Relaxed surfaces of In3SbSe6 (P-1)

Miller indices refer to the conventional cell with roughly a = 4.1 Å, b = 11.8 Å, c = 12.8 Å, alpha = 109.2°, beta = 98.6°, gamma = 90.4°. A slab's termination, or an adsorbate's site, needn't be the most stable one. Unless it was free, the lattice is the bulk crystal's, which may come from another functional.

A (001) slab (6 In, 2 Sb and 12 Se atoms), relaxed in r2SCAN+rVV10 with the first 8 atoms held:
20
Lattice="4.0797 0 0 -0.0886 11.7637 0 0 0 23.8851" pbc="T T F"
Se 2.098 8.287 10.46
In 0.065 10.036 10.503
Se 2.2 0.277 10.661
Se 2.181 4.504 10.848
Se 0.077 6.371 13.037
Se 0.058 10.597 13.224
In 2.193 0.839 13.382
Se 0.16 2.587 13.425
Se 2.159 6.128 7.037
Se 0.095 10.182 7.667
Se 0.216 3.119 7.789
In 2.142 8.551 7.829
Sb 0.354 5.515 9.061
In 2.264 2.471 9.344
In -0.006 8.404 14.541
Sb 1.904 5.36 14.824
In 0.116 2.324 16.056
Se 2.041 7.756 16.096
Se 2.163 0.693 16.218
Se 0.099 4.747 16.848

A (001) slab (6 In, 2 Sb and 12 Se atoms), relaxed in r2SCAN+rVV10 with the first 8 atoms held:
20
Lattice="4.0797 0 0 -0.0886 11.7637 0 0 0 24.0889" pbc="T T F"
Se 2.18 0.522 10.227
Se 2.09 7.717 10.204
In 0.136 2.163 10.309
Se 0.087 4.702 10.848
Se 0.263 1.956 13.241
In 0.214 4.494 13.78
Se 2.249 6.136 13.862
Se 2.251 10.704 13.885
Se 0.078 6.369 7.149
Se 0.047 10.562 7.091
Se 0.19 2.429 7.487
In 2.203 0.617 7.626
In 0.043 8.498 8.625
Sb 2.008 5.376 8.826
Sb 2.422 1.281 15.262
In 0.218 9.923 15.464
In 2.227 6.041 16.462
Se 0.16 4.229 16.602
Se 0.272 0.288 16.94
Se 0.214 7.859 16.998

A (012) slab (18 In, 6 Sb and 36 Se atoms), relaxed in r2SCAN+rVV10 with the first 42 atoms held:
60
Lattice="4.0797 0 0 1.7308 30.2042 0 0 0 33.0256" pbc="T T F"
Se 1.746 29.112 11.628
Se 2.076 6.048 11.819
Se 3.887 22.704 12.099
In 2.062 0.497 12.359
Se 4.079 9.072 12.42
In 4.118 4.791 12.936
Se 3.805 26.333 13.238
Se 4.108 2.277 13.296
Se 1.828 19.752 13.734
In 4.03 11.191 13.918
Sb 2.134 7.688 14.012
Sb 1.68 24.73 14.365
In 3.863 21.227 14.458
Se 1.986 12.666 14.642
Se 4.089 6.085 15.139
Se 3.785 30.141 15.08
In 3.776 27.627 15.44
In 4.101 1.717 16.018
Se 3.814 23.346 15.957
Se 4.006 9.714 16.277
Se 1.987 16.854 16.469
Se 1.738 26.37 16.557
Se 2.068 3.306 16.748
In 1.973 11.303 17.008
Se 3.991 19.878 17.069
In 4.029 15.597 17.586
Se 1.985 6.935 17.887
Se 4.019 13.083 17.945
Se 4.088 0.353 18.383
In 3.941 21.997 18.567
Sb 2.045 18.494 18.661
Sb 3.94 5.332 19.014
In 2.044 1.829 19.107
Se 1.897 23.472 19.291
Se 1.966 10.743 19.73
Se 4 16.891 19.788
In 1.956 8.229 20.089
Se 1.995 3.948 20.606
In 4.013 12.523 20.667
Se 3.918 20.52 20.927
Se 3.998 6.972 21.206
Se 1.979 14.112 21.397
Se 3.918 24.874 7.402
Se 1.796 28.165 7.644
In 1.88 23.645 8.669
Se 1.88 21.098 8.869
In 1.772 30.176 9.224
Sb 3.993 26.801 9.266
Se 2.078 1.561 9.686
Se 1.828 25.305 10.618
In 1.843 21.234 11.401
In 1.883 21.989 21.625
Se 1.897 17.919 22.408
Se 3.996 11.458 23.339
In 1.953 13.048 23.801
Sb 3.812 16.423 23.76
Se 1.846 22.126 24.157
In 1.845 19.579 24.356
Se 1.929 15.059 25.382
Se 3.887 18.35 25.623

A (010) slab (6 In, 2 Sb and 12 Se atoms), relaxed in r2SCAN+rVV10 with the first 10 atoms held:
20
Lattice="4.0797 0 0 1.9081 12.6607 0 0 0 24.9246" pbc="T T F"
Se 3.887 11.821 10.269
In 3.863 9.085 10.785
Se 4 2.228 11.218
Sb 2.045 4.144 11.63
Se 3.991 6.252 11.566
Sb 5.759 11.531 13.294
Se 3.814 9.423 13.358
Se 1.897 0.786 13.707
In 3.941 6.59 14.139
Se 3.918 3.854 14.656
Se 4.03 0.768 6.98
In 4.025 2.655 8.693
In 1.844 11.55 8.709
Se 1.985 4.411 8.915
Se 1.83 8.836 9.094
Se 1.896 6.839 15.831
Se 1.74 11.264 16.01
In 1.871 0.359 16.232
In 1.881 4.125 16.215
Se 1.867 2.247 17.944

A (011) slab (12 In, 4 Sb and 24 Se atoms), relaxed in r2SCAN+rVV10 with the first 22 atoms held:
40
Lattice="4.0797 0 0 1.8195 19.9476 0 0 0 30.7237" pbc="T T F"
Se 1.986 10.586 11.458
Se 1.828 17.688 12.226
Se 4.006 7.334 12.36
Se 1.985 4.256 13.277
In 3.863 18.954 13.274
In 1.973 8.709 13.441
Sb 3.94 2.435 13.999
Se 1.987 14.233 14.21
Se 4.019 10.221 14.767
In 4.029 12.75 15.003
Se 1.995 0.718 15.225
Se 3.991 17.034 15.499
In 1.956 5.001 15.72
Se 1.966 7.53 15.957
Se 3.998 3.519 16.514
Sb 2.045 15.316 16.724
In 4.013 9.043 17.283
Se 4 13.495 17.447
In 3.941 18.745 17.45
Se 1.979 10.418 18.364
Se 0.078 0.063 18.498
Se 4 7.165 19.266
Se 2.157 4.399 7.285
Se 0.101 0.36 7.895
In 4.199 2.896 8.234
Se 4.06 7.661 8.388
Sb 2.274 5.832 9.567
In 1.838 19.796 10.381
Se 4.11 4.044 10.513
In 4.032 9.168 10.465
Se 2.065 1.075 11.486
Se 3.921 16.677 19.237
Se 1.876 13.707 20.211
In 1.953 8.583 20.258
In 1.888 17.903 20.343
Sb 3.712 11.92 21.157
Se 1.925 10.09 22.336
In 1.786 14.855 22.49
Se 1.805 17.391 22.829
Se 3.828 13.352 23.439
